Relaxed structures: P6/mmm SrAg5(10-10) on Cmcm InBr(010)

4 cells of SrAg5(10-10) on 5 of InBr(010), with [0001] along [100]; the film is strained by −0.4% and −1.1% in the plane and +1.0% along its normal. The learned potential PET-MAD placed the film on the substrate, for up to three pairs of terminations. DFT then relaxed up to 6 Å on each side of the interface, with the rest of the substrate held and the rest of the film rigid, and the same atoms of each slab alone.

The interface (60 Ag, 40 Br, 40 In and 12 Sr atoms), relaxed in r2SCAN+rVV10:
152
Lattice="4.4992 0 0 0 22.6992 0 0 0 51.2" pbc="T T F"
In 0.002 3.402 6.816
In 0.002 7.942 6.816
In 0.002 12.482 6.816
In 0.002 17.022 6.816
In 0.002 21.562 6.816
Br 2.249 1.142 7.405
Br 2.249 5.682 7.405
Br 2.249 10.221 7.405
Br 2.249 14.761 7.405
Br 2.249 19.301 7.405
Br 0 3.412 9.807
Br 0 7.952 9.807
Br 0 12.492 9.807
Br 0 17.032 9.807
Br 0 21.571 9.807
In 2.25 1.138 10.388
In 2.25 5.678 10.388
In 2.25 10.218 10.388
In 2.25 14.757 10.388
In 2.25 19.297 10.388
In 2.25 3.405 12.96
In 2.25 7.945 12.96
In 2.25 12.485 12.96
In 2.25 17.024 12.96
In 2.25 21.564 12.96
Br 0 1.135 13.553
Br 0 5.675 13.553
Br 0 10.215 13.553
Br 0 14.755 13.553
Br 0 19.294 13.553
Br 2.25 3.405 15.945
Br 2.25 7.945 15.945
Br 2.25 12.485 15.945
Br 2.25 17.024 15.945
Br 2.25 21.564 15.945
In 0 1.135 16.538
In 0 5.675 16.538
In 0 10.215 16.538
In 0 14.755 16.538
In 0 19.294 16.538
In 0 3.405 19.067
In 0 7.945 19.067
In 0 12.485 19.067
In 0 17.024 19.067
In 0 21.564 19.067
Br 2.25 1.135 19.661
Br 2.25 5.675 19.661
Br 2.25 10.215 19.661
Br 2.25 14.755 19.661
Br 2.25 19.294 19.661
Br 0 3.405 22.053
Br 0 7.945 22.053
Br 0 12.485 22.053
Br 0 17.024 22.053
Br 0 21.564 22.053
In 2.25 1.135 22.646
In 2.25 5.675 22.646
In 2.25 10.215 22.646
In 2.25 14.755 22.646
In 2.25 19.294 22.646
In 2.276 12.482 24.994
In 2.282 3.442 25.189
In 2.274 8.014 25.209
In 2.277 16.955 25.209
In 2.283 21.525 25.193
Br 0.014 1.134 25.635
Br 0.013 5.76 25.731
Br 0.014 19.207 25.738
Br 0.014 10.29 25.823
Br 0.015 14.68 25.822
Br 2.276 12.485 27.932
Br 2.269 3.508 28.302
Br 2.273 8.17 28.323
Br 2.275 16.797 28.324
Br 2.27 21.462 28.306
In 0.022 1.134 28.726
In 0.026 6.048 28.791
In 0.028 18.916 28.796
In 0.03 10.63 28.866
In 0.033 14.343 28.856
Ag 0.045 12.475 31.236
Sr 2.288 9.471 31.348
Sr 2.292 15.466 31.349
Sr 2.296 3.92 31.351
Sr 2.299 21.02 31.351
Ag 0.048 1.126 31.453
Ag 0.046 6.699 31.458
Ag 0.047 18.241 31.458
Ag 2.296 12.469 32.904
Ag 2.297 1.12 33.053
Ag 2.296 6.75 33.07
Ag 2.297 18.188 33.069
Ag 0.047 8.239 33.821
Ag 0.047 11.056 33.786
Ag 0.047 13.884 33.785
Ag 0.047 16.7 33.821
Ag 0.048 2.545 33.873
Ag 0.048 5.375 33.924
Ag 0.048 19.561 33.926
Ag 0.048 22.388 33.864
Ag 2.298 3.949 34.708
Ag 2.297 9.652 34.69
Ag 2.297 15.287 34.691
Ag 2.298 20.99 34.709
Sr 2.297 1.12 36.356
Ag 0.048 3.958 36.356
Sr 2.297 6.795 36.356
Ag 0.048 9.632 36.356
Sr 2.297 12.47 36.356
Ag 0.048 15.307 36.356
Sr 2.297 18.145 36.356
Ag 0.048 20.982 36.356
Ag 2.297 3.958 38.017
Ag 2.297 9.632 38.017
Ag 2.297 15.307 38.017
Ag 2.297 20.982 38.017
Ag 0.048 2.539 38.847
Ag 0.048 5.376 38.847
Ag 0.048 8.214 38.847
Ag 0.048 11.051 38.847
Ag 0.048 13.889 38.847
Ag 0.048 16.726 38.847
Ag 0.048 19.563 38.847
Ag 0.048 22.401 38.847
Ag 2.297 1.12 39.678
Ag 2.297 6.795 39.678
Ag 2.297 12.47 39.678
Ag 2.297 18.145 39.678
Ag 0.046 1.121 41.309
Sr 2.294 3.959 41.316
Ag 0.046 6.796 41.309
Sr 2.294 9.634 41.316
Ag 0.046 12.47 41.309
Sr 2.294 15.308 41.316
Ag 0.046 18.145 41.309
Sr 2.294 20.983 41.316
Ag 2.293 1.124 43.074
Ag 2.293 6.798 43.074
Ag 2.293 12.473 43.074
Ag 2.293 18.148 43.074
Ag 0.043 2.579 43.701
Ag 0.045 5.341 43.703
Ag 0.043 8.254 43.701
Ag 0.045 11.016 43.703
Ag 0.043 13.929 43.701
Ag 0.045 16.691 43.703
Ag 0.043 19.604 43.701
Ag 0.045 22.365 43.703
Ag 2.292 3.958 44.465
Ag 2.292 9.633 44.465
Ag 2.292 15.308 44.465
Ag 2.292 20.983 44.465

The strained slab of P6/mmm SrAg5(10-10) alone (60 Ag and 12 Sr atoms), relaxed in r2SCAN+rVV10:
72
Lattice="4.4992 0 0 0 22.6992 0 0 0 26.88" pbc="T T F"
Ag 0.054 1.12 6.881
Sr 2.305 3.958 6.918
Ag 0.054 6.795 6.883
Sr 2.306 9.633 6.916
Ag 0.054 12.47 6.883
Sr 2.305 15.304 6.915
Ag 0.054 18.143 6.883
Sr 2.304 20.975 6.917
Ag 2.304 1.118 8.523
Ag 2.304 6.795 8.525
Ag 2.304 12.468 8.527
Ag 2.304 18.141 8.527
Ag 0.055 2.545 9.339
Ag 0.054 5.365 9.337
Ag 0.054 8.22 9.34
Ag 0.054 11.039 9.336
Ag 0.054 13.895 9.339
Ag 0.054 16.715 9.339
Ag 0.054 19.57 9.339
Ag 0.055 22.39 9.338
Ag 2.304 3.956 10.214
Ag 2.304 9.631 10.213
Ag 2.304 15.305 10.213
Ag 2.304 20.98 10.213
Sr 2.305 1.118 11.85
Ag 0.056 3.956 11.85
Sr 2.305 6.793 11.85
Ag 0.056 9.631 11.85
Sr 2.305 12.468 11.85
Ag 0.056 15.306 11.85
Sr 2.305 18.143 11.85
Ag 0.056 20.98 11.85
Ag 2.305 3.956 13.511
Ag 2.305 9.631 13.511
Ag 2.305 15.306 13.511
Ag 2.305 20.98 13.511
Ag 0.056 2.537 14.342
Ag 0.056 5.375 14.342
Ag 0.056 8.212 14.342
Ag 0.056 11.049 14.342
Ag 0.056 13.887 14.342
Ag 0.056 16.724 14.342
Ag 0.056 19.562 14.342
Ag 0.056 22.399 14.342
Ag 2.305 1.118 15.173
Ag 2.305 6.793 15.173
Ag 2.305 12.468 15.173
Ag 2.305 18.143 15.173
Ag 0.054 1.119 16.804
Sr 2.302 3.957 16.81
Ag 0.054 6.794 16.804
Sr 2.302 9.632 16.81
Ag 0.054 12.469 16.804
Sr 2.302 15.307 16.81
Ag 0.054 18.144 16.804
Sr 2.302 20.982 16.81
Ag 2.301 1.122 18.568
Ag 2.301 6.797 18.568
Ag 2.301 12.471 18.568
Ag 2.301 18.146 18.568
Ag 0.051 2.578 19.196
Ag 0.053 5.339 19.198
Ag 0.051 8.252 19.196
Ag 0.053 11.014 19.198
Ag 0.051 13.927 19.196
Ag 0.053 16.689 19.198
Ag 0.051 19.602 19.196
Ag 0.053 22.364 19.198
Ag 2.3 3.957 19.96
Ag 2.3 9.632 19.96
Ag 2.3 15.306 19.96
Ag 2.3 20.981 19.96

The interface (60 Ag, 40 Br, 40 In and 12 Sr atoms), relaxed in r2SCAN+rVV10:
152
Lattice="4.4992 0 0 0 22.6992 0 0 0 50.4" pbc="T T F"
In 0.002 3.402 6.646
In 0.002 7.942 6.646
In 0.002 12.482 6.646
In 0.002 17.022 6.646
In 0.002 21.562 6.646
Br 2.249 1.142 7.234
Br 2.249 5.682 7.234
Br 2.249 10.221 7.234
Br 2.249 14.761 7.234
Br 2.249 19.301 7.234
Br 0 3.412 9.637
Br 0 7.952 9.637
Br 0 12.492 9.637
Br 0 17.032 9.637
Br 0 21.571 9.637
In 2.25 1.138 10.217
In 2.25 5.678 10.217
In 2.25 10.218 10.217
In 2.25 14.757 10.217
In 2.25 19.297 10.217
In 2.25 3.405 12.789
In 2.25 7.945 12.789
In 2.25 12.485 12.789
In 2.25 17.024 12.789
In 2.25 21.564 12.789
Br 0 1.135 13.383
Br 0 5.675 13.383
Br 0 10.215 13.383
Br 0 14.755 13.383
Br 0 19.294 13.383
Br 2.25 3.405 15.774
Br 2.25 7.945 15.774
Br 2.25 12.485 15.774
Br 2.25 17.024 15.774
Br 2.25 21.564 15.774
In 0 1.135 16.368
In 0 5.675 16.368
In 0 10.215 16.368
In 0 14.755 16.368
In 0 19.294 16.368
In 0 3.405 18.897
In 0 7.945 18.897
In 0 12.485 18.897
In 0 17.024 18.897
In 0 21.564 18.897
Br 2.25 1.135 19.49
Br 2.25 5.675 19.49
Br 2.25 10.215 19.49
Br 2.25 14.755 19.49
Br 2.25 19.294 19.49
Br 0 3.405 21.882
Br 0 7.945 21.882
Br 0 12.485 21.882
Br 0 17.024 21.882
Br 0 21.564 21.882
In 2.25 1.135 22.476
In 2.25 5.675 22.476
In 2.25 10.215 22.476
In 2.25 14.755 22.476
In 2.25 19.294 22.476
In 2.356 12.48 24.931
In 2.296 3.372 25.007
In 2.317 7.904 25.006
In 2.329 17.045 24.984
In 2.296 21.609 25.009
Br 0.061 14.75 25.534
Br 0.054 10.208 25.57
Br 0 1.127 25.668
Br 0.013 5.68 25.684
Br 0.025 19.282 25.66
Br 2.394 12.487 27.923
Br 2.211 3.357 27.952
Br 2.304 7.97 28.018
Br 2.34 16.967 27.998
Br 2.24 21.599 27.976
In 0.367 14.661 28.537
In 0.313 10.351 28.553
In 0.099 5.774 28.723
In 0.179 19.145 28.654
In 0.009 1.1 28.838
Ag 2.982 20.801 30.648
Ag 2.985 3.774 30.657
Ag 2.974 9.399 30.658
Ag 2.97 15.156 30.681
Ag 0.73 2.386 31.49
Ag 0.728 5.144 31.5
Ag 0.731 8.048 31.512
Ag 0.725 10.814 31.462
Ag 0.727 13.742 31.464
Ag 0.73 16.513 31.512
Ag 0.726 19.427 31.494
Ag 0.73 22.191 31.476
Ag 2.979 0.934 32.141
Ag 2.977 6.597 32.15
Ag 2.97 12.278 32.111
Ag 2.975 17.969 32.143
Ag 0.729 0.932 33.918
Sr 2.951 3.763 33.885
Ag 0.727 6.592 33.923
Sr 2.968 9.443 33.888
Ag 0.721 12.277 33.892
Sr 2.97 15.117 33.898
Ag 0.725 17.975 33.917
Sr 2.955 20.804 33.882
Ag 2.979 0.932 35.562
Ag 2.979 6.606 35.562
Ag 2.979 12.281 35.562
Ag 2.979 17.956 35.562
Ag 0.729 2.35 36.393
Ag 0.729 5.188 36.393
Ag 0.729 8.025 36.393
Ag 0.729 10.863 36.393
Ag 0.729 13.7 36.393
Ag 0.729 16.537 36.393
Ag 0.729 19.375 36.393
Ag 0.729 22.212 36.393
Ag 2.979 3.769 37.223
Ag 2.979 9.444 37.223
Ag 2.979 15.119 37.223
Ag 2.979 20.794 37.223
Sr 2.979 0.932 38.884
Ag 0.729 3.769 38.884
Sr 2.979 6.606 38.884
Ag 0.729 9.444 38.884
Sr 2.979 12.281 38.884
Ag 0.729 15.119 38.884
Sr 2.979 17.956 38.884
Ag 0.729 20.794 38.884
Ag 2.977 3.769 40.515
Ag 2.977 9.444 40.515
Ag 2.977 15.119 40.515
Ag 2.977 20.794 40.515
Ag 0.728 2.358 41.366
Ag 0.728 5.183 41.362
Ag 0.728 8.033 41.366
Ag 0.728 10.858 41.362
Ag 0.728 13.707 41.366
Ag 0.728 16.532 41.362
Ag 0.728 19.382 41.366
Ag 0.728 22.207 41.362
Ag 2.973 0.935 42.163
Ag 2.973 6.61 42.163
Ag 2.973 12.285 42.163
Ag 2.973 17.959 42.163
Sr 2.979 3.77 43.749
Sr 2.979 9.445 43.749
Sr 2.979 15.12 43.749
Sr 2.979 20.795 43.749
Ag 0.724 0.931 43.807
Ag 0.724 6.606 43.807
Ag 0.724 12.28 43.807
Ag 0.724 17.955 43.807

The strained slab of P6/mmm SrAg5(10-10) alone (60 Ag and 12 Sr atoms), relaxed in r2SCAN+rVV10:
72
Lattice="4.4992 0 0 0 22.6992 0 0 0 26.88" pbc="T T F"
Ag 3.001 3.764 6.926
Ag 2.999 9.435 6.92
Ag 3.001 15.108 6.925
Ag 3.001 20.786 6.923
Ag 0.751 2.385 7.689
Ag 0.752 5.145 7.687
Ag 0.751 8.059 7.69
Ag 0.751 10.817 7.686
Ag 0.752 13.734 7.696
Ag 0.753 16.494 7.682
Ag 0.752 19.411 7.692
Ag 0.753 22.169 7.686
Ag 3.003 0.927 8.308
Ag 3.002 6.602 8.315
Ag 3.002 12.278 8.317
Ag 3.003 17.951 8.309
Ag 0.755 0.928 10.081
Sr 3.005 3.763 10.074
Ag 0.756 6.602 10.084
Sr 3.009 9.438 10.075
Ag 0.755 12.27 10.084
Sr 3.006 15.115 10.075
Ag 0.755 17.954 10.083
Sr 3.008 20.789 10.074
Ag 3.006 0.926 11.715
Ag 3.006 6.6 11.715
Ag 3.006 12.275 11.715
Ag 3.006 17.95 11.715
Ag 0.757 2.344 12.545
Ag 0.757 5.182 12.545
Ag 0.757 8.019 12.545
Ag 0.757 10.857 12.545
Ag 0.757 13.694 12.545
Ag 0.757 16.531 12.545
Ag 0.757 19.369 12.545
Ag 0.757 22.206 12.545
Ag 3.006 3.763 13.376
Ag 3.006 9.438 13.376
Ag 3.006 15.113 13.376
Ag 3.006 20.787 13.376
Sr 3.006 0.926 15.037
Ag 0.757 3.763 15.037
Sr 3.006 6.6 15.037
Ag 0.757 9.438 15.037
Sr 3.006 12.275 15.037
Ag 0.757 15.113 15.037
Sr 3.006 17.95 15.037
Ag 0.757 20.787 15.037
Ag 3.004 3.763 16.668
Ag 3.004 9.438 16.668
Ag 3.004 15.113 16.668
Ag 3.004 20.788 16.668
Ag 0.755 2.352 17.518
Ag 0.755 5.177 17.514
Ag 0.755 8.027 17.518
Ag 0.755 10.851 17.514
Ag 0.755 13.701 17.518
Ag 0.755 16.526 17.514
Ag 0.755 19.376 17.518
Ag 0.755 22.201 17.514
Ag 3.001 0.929 18.316
Ag 3.001 6.604 18.316
Ag 3.001 12.278 18.316
Ag 3.001 17.953 18.316
Sr 3.006 3.764 19.901
Sr 3.006 9.439 19.901
Sr 3.006 15.114 19.901
Sr 3.006 20.789 19.901
Ag 0.751 0.925 19.96
Ag 0.751 6.599 19.96
Ag 0.751 12.274 19.96
Ag 0.751 17.949 19.96
